Relaxed structures: Im-3m Li(100) on P4/nmm BiOF(001)

9 cells of Li(100) on 8 of BiOF(001), with [010] along [110]; the film is strained by +1.2% and +1.2% in the plane and −1.7% along its normal. The learned potential PET-MAD placed the film on the substrate, for up to three pairs of terminations. DFT then relaxed up to 6 Å on each side of the interface, with the rest of the substrate held and the rest of the film rigid, and the same atoms of each slab alone.

The strained slab of Im-3m Li(100) alone (Li63), relaxed in r2SCAN+rVV10:
63
Lattice="7.4578 7.4578 0 -7.4578 7.4578 0 0 0 24" pbc="T T F"
Li -0.617 2.505 6.727
Li -3.103 4.991 6.727
Li 1.869 4.991 6.727
Li -5.589 7.477 6.727
Li -0.617 7.477 6.727
Li 4.355 7.477 6.727
Li -3.103 9.963 6.727
Li 1.869 9.963 6.727
Li -0.617 12.449 6.727
Li 1.87 2.504 8.598
Li -0.616 4.99 8.598
Li 4.356 4.99 8.598
Li -3.102 7.476 8.598
Li 1.87 7.476 8.598
Li 6.842 7.476 8.598
Li -0.616 9.962 8.598
Li 4.356 9.962 8.598
Li 1.87 12.448 8.598
Li -0.615 2.503 10.353
Li -3.101 4.989 10.353
Li 1.871 4.989 10.353
Li -5.587 7.474 10.353
Li -0.615 7.474 10.353
Li 4.357 7.474 10.353
Li -3.101 9.96 10.353
Li 1.871 9.96 10.353
Li -0.615 12.446 10.353
Li 1.872 2.501 12.002
Li -0.614 4.987 12.002
Li 4.357 4.987 12.002
Li -3.1 7.473 12.002
Li 1.871 7.473 12.002
Li 6.843 7.473 12.002
Li -0.614 9.959 12.002
Li 4.357 9.959 12.002
Li 1.871 12.445 12.002
Li -0.617 2.503 13.658
Li -3.103 4.989 13.658
Li 1.869 4.989 13.658
Li -5.589 7.475 13.658
Li -0.617 7.475 13.658
Li 4.355 7.475 13.658
Li -3.103 9.961 13.658
Li 1.869 9.961 13.658
Li -0.617 12.447 13.658
Li 1.868 2.509 15.294
Li -0.618 4.994 15.294
Li 4.354 4.994 15.294
Li -3.104 7.48 15.294
Li 1.868 7.48 15.294
Li 6.84 7.48 15.294
Li -0.618 9.966 15.294
Li 4.354 9.966 15.294
Li 1.868 12.452 15.294
Li -0.621 2.51 17.11
Li -3.107 4.996 17.11
Li 1.865 4.996 17.11
Li -5.593 7.482 17.11
Li -0.621 7.482 17.11
Li 4.351 7.482 17.11
Li -3.107 9.968 17.11
Li 1.865 9.968 17.11
Li -0.621 12.454 17.11
